Relaxed surfaces of Cs3Se14Y15Sn4 (P-1)

Miller indices refer to the conventional cell with roughly a = 7.3 Å, b = 7.3 Å, c = 22.1 Å, alpha = 90.0°, beta = 90.0°, gamma = 120.0°. A slab's termination, or an adsorbate's site, needn't be the most stable one. Unless it was free, the lattice is the bulk crystal's, which may come from another functional.

A (001) slab with Cs2Se14Sn4Y15 beyond the crystal's formula (5 Cs, 28 Se, 8 Sn and 30 Y atoms), relaxed in r2SCAN:
71
Lattice="7.2881 0 0 -3.6431 6.3146 0 0 0 60.6361" pbc="T T F"
Cs 0.008 4.209 8.444
Se -1.193 2.103 10.828
Se 2.435 4.23 10.826
Se -1.217 6.308 10.824
Y 4.857 0.03 12.277
Y 1.253 2.102 12.291
Y 4.85 4.191 12.292
Se 0.01 0.003 14.096
Sn 3.654 2.104 14.124
Se 0.008 4.215 14.098
Y -1.181 2.126 15.845
Y 2.435 4.213 15.842
Y -1.233 6.301 15.834
Sn 4.862 0.008 17.543
Se 1.23 2.105 17.534
Se -2.418 4.213 17.536
Y 0.013 4.167 19.242
Y 0.013 0.003 19.257
Y 3.66 2.154 19.274
Se -1.199 2.11 20.965
Se 2.438 4.217 20.966
Sn -1.189 6.312 20.962
Y 4.914 0.027 22.662
Y 1.234 2.109 22.654
Y 4.84 4.193 22.651
Se 0.016 0.006 24.41
Se 3.66 2.108 24.409
Sn 0.014 4.221 24.372
Y -1.19 2.128 26.144
Y 2.425 4.218 26.145
Y -1.189 6.304 26.156
Se 4.88 0.019 27.684
Se 1.24 2.096 27.683
Se -2.426 4.216 27.681
Cs 0.016 0.004 30.318
Cs 3.661 2.111 30.319
Cs 0.017 4.211 30.317
Se -1.184 2.106 32.955
Se 2.437 4.226 32.953
Se -1.203 6.303 32.952
Y 4.866 0.017 34.48
Y 1.252 2.104 34.491
Y 4.867 4.194 34.492
Se 0.017 0.001 36.227
Se 0.017 4.214 36.227
Sn 3.663 2.101 36.264
Y -1.163 2.129 37.985
Y 2.444 4.213 37.982
Y -1.236 6.295 37.974
Sn 4.867 0.01 39.674
Se 1.24 2.105 39.67
Se -2.412 4.212 39.671
Y 0.02 0.004 41.38
Y 3.664 2.155 41.394
Y 0.018 4.168 41.362
Sn 2.459 0 43.094
Se -1.192 2.109 43.1
Se 2.447 4.216 43.102
Y 4.911 0.02 44.802
Y 1.243 2.108 44.794
Y 4.858 4.196 44.791
Se 0.022 0.004 46.54
Se 3.669 2.107 46.538
Sn 0.023 4.218 46.513
Y -1.172 2.131 48.344
Y 2.425 4.219 48.345
Y -1.179 6.292 48.359
Se 4.895 0.014 49.812
Se 1.243 2.092 49.81
Se -2.418 4.218 49.809
Cs 3.67 2.113 52.192

A (001) slab with Cs2Se28Sn8Y30 beyond the crystal's formula (8 Cs, 56 Se, 16 Sn and 60 Y atoms), relaxed in r2SCAN:
140
Lattice="7.2902 0 0 -0.0061 12.6257 0 0 0 60.6322" pbc="T T F"
Cs 0.019 12.617 8.305
Se 6.098 2.072 10.835
Se 2.411 4.196 10.822
Se 6.058 6.284 10.818
Se 2.443 8.434 10.823
Se 6.076 10.549 10.832
Se 2.423 12.612 10.843
Y 1.249 2.124 12.234
Y 4.83 4.189 12.18
Y 1.197 6.333 12.158
Y 4.881 8.39 12.163
Y 1.216 10.473 12.242
Y 4.848 0.011 12.261
Sn 3.65 2.106 14.12
Se 7.285 4.2 14.104
Se 3.639 6.302 14.094
Sn 7.277 8.399 14.104
Se 3.645 10.514 14.109
Se -0.006 12.615 14.119
Y 6.082 2.101 15.818
Y 2.425 4.229 15.802
Y 6.068 6.282 15.807
Y 2.425 8.403 15.802
Y 6.075 10.526 15.803
Y 2.428 12.602 15.821
Sn 1.22 2.101 17.542
Se 4.853 4.198 17.531
Se 1.206 6.302 17.529
Sn 4.853 8.408 17.536
Se 1.208 10.509 17.529
Se 4.856 12.611 17.534
Y 7.244 4.219 19.246
Y 3.598 10.527 19.246
Y 3.675 2.065 19.285
Y 3.636 6.302 19.258
Y 0.022 8.379 19.28
Y 7.281 12.616 19.261
Se 6.075 2.096 20.966
Sn 2.412 4.19 20.964
Se 6.065 6.297 20.964
Se 2.424 8.408 20.964
Sn 6.055 10.504 20.963
Se 2.42 12.608 20.965
Y 4.853 0.029 22.653
Y 1.208 2.042 22.664
Y 4.851 4.193 22.654
Y 1.203 6.342 22.651
Y 4.848 8.356 22.662
Y 1.203 10.505 22.655
Se 3.638 2.091 24.41
Sn -0.001 4.193 24.372
Se 3.636 6.297 24.411
Se 7.279 8.404 24.409
Sn 3.641 10.506 24.372
Se 7.279 12.61 24.411
Y 6.082 2.105 26.143
Y 6.078 6.281 26.142
Y 2.434 8.418 26.143
Y 2.43 12.594 26.142
Y 2.405 4.193 26.155
Y 6.047 10.506 26.155
Se 1.218 2.077 27.684
Se 4.835 4.192 27.682
Se 1.214 6.309 27.68
Se 4.86 8.39 27.683
Se 1.187 10.505 27.682
Se 4.856 12.622 27.68
Cs 3.642 2.087 30.317
Cs 7.281 4.194 30.315
Cs 3.637 6.297 30.316
Cs 7.283 8.4 30.317
Cs 3.633 10.507 30.315
Cs 7.279 12.61 30.316
Se 2.414 4.204 32.949
Se 2.438 8.402 32.95
Se 6.056 10.517 32.949
Se 6.087 2.089 32.95
Se 6.06 6.285 32.952
Se 2.412 12.598 32.952
Y 4.844 0 34.49
Y 1.227 2.088 34.477
Y 4.84 4.176 34.489
Y 1.196 6.313 34.49
Y 4.869 8.4 34.477
Y 1.192 10.489 34.489
Se 7.284 4.19 36.222
Se 3.637 6.297 36.221
Se 3.637 10.503 36.223
Se 7.28 12.61 36.222
Sn 3.633 2.088 36.261
Sn 7.275 8.401 36.26
Y 6.072 2.088 37.978
Y 2.424 4.239 37.968
Y 6.069 6.252 37.98
Y 2.423 8.401 37.977
Y 6.068 10.551 37.97
Y 2.423 12.565 37.982
Sn 1.22 2.091 39.669
Se 4.847 4.185 39.667
Se 1.206 6.298 39.667
Sn 4.861 8.403 39.669
Se 1.202 10.499 39.668
Se 4.851 12.61 39.668
Y 7.247 4.216 41.347
Y 3.678 2.063 41.386
Y 3.635 6.29 41.372
Y 0.028 8.38 41.386
Y 3.604 10.528 41.352
Y 7.28 12.605 41.374
Se 6.069 2.083 43.101
Sn 2.412 4.18 43.09
Se 6.061 6.296 43.098
Se 2.418 8.398 43.103
Sn 6.063 10.499 43.096
Se 2.42 12.605 43.103
Y 4.854 -0.001 44.826
Y 1.207 2.052 44.831
Y 4.841 4.18 44.814
Y 1.198 6.305 44.811
Y 4.841 8.381 44.829
Y 1.201 10.504 44.83
Se 3.637 2.082 46.528
Sn 7.272 4.175 46.513
Se 3.632 6.292 46.513
Se 7.271 8.393 46.523
Sn 3.639 10.507 46.528
Se 7.277 12.605 46.538
Y 2.383 4.157 48.399
Y 6.074 6.27 48.371
Y 2.41 8.434 48.391
Y 6.092 2.093 48.452
Y 6.035 10.517 48.469
Y 2.429 12.573 48.474
Se 1.221 2.085 49.81
Se 4.824 4.21 49.797
Se 1.203 6.295 49.79
Se 4.84 8.358 49.8
Se 1.183 10.473 49.809
Se 4.858 12.623 49.814
Cs 3.607 6.29 52.327

A (001) slab with Cs3Se10Y6 beyond the crystal's formula (6 Cs, 24 Se, 4 Sn and 21 Y atoms), relaxed in r2SCAN:
55
Lattice="7.2881 0 0 -3.6431 6.3146 0 0 0 50.3186" pbc="T T F"
Se 0.021 0.002 8.384
Se 3.666 2.107 8.384
Y 2.288 0.285 9.969
Y 5.932 1.824 9.969
Y 2.777 4.212 9.969
Se 1.139 2.277 11.431
Se -2.211 4.212 11.43
Se 1.139 6.148 11.432
Cs 0.023 0.002 14.154
Cs 3.666 2.109 14.156
Cs 0.022 4.21 14.227
Se -1.184 2.098 16.73
Se 2.453 4.226 16.729
Se -1.201 6.313 16.728
Y 4.873 0.014 18.276
Y 1.253 2.106 18.288
Y -2.412 4.198 18.288
Se 0.022 0.002 20.005
Sn 3.669 2.102 20.043
Se 0.023 4.216 20.005
Y -1.23 6.294 21.746
Y -1.154 2.13 21.757
Y 2.449 4.217 21.755
Sn 4.872 0.012 23.449
Se 1.246 2.106 23.447
Se -2.407 4.212 23.45
Y 0.024 4.172 25.144
Y 0.024 0.005 25.159
Y 3.669 2.153 25.174
Se -1.187 2.113 26.869
Se 2.448 4.22 26.871
Sn -1.178 6.313 26.87
Y 4.924 0.032 28.573
Y 1.245 2.109 28.563
Y 4.848 4.196 28.562
Se 0.027 0.008 30.314
Se 3.67 2.11 30.314
Sn 0.025 4.223 30.276
Y -1.182 2.127 32.03
Y 2.441 4.219 32.031
Y -1.18 6.311 32.043
Se 4.895 0.013 33.591
Se 1.241 2.099 33.59
Se -2.41 4.227 33.589
Cs 3.672 2.116 36.091
Cs 0.026 0.008 36.164
Cs 0.028 4.216 36.163
Se 2.555 0.177 38.886
Se 5.905 2.114 38.888
Se 2.554 4.049 38.887
Y 0.917 2.113 40.35
Y -2.238 4.501 40.349
Y 1.406 6.041 40.35
Se 0.028 0.009 41.934
Se 0.028 4.218 41.934
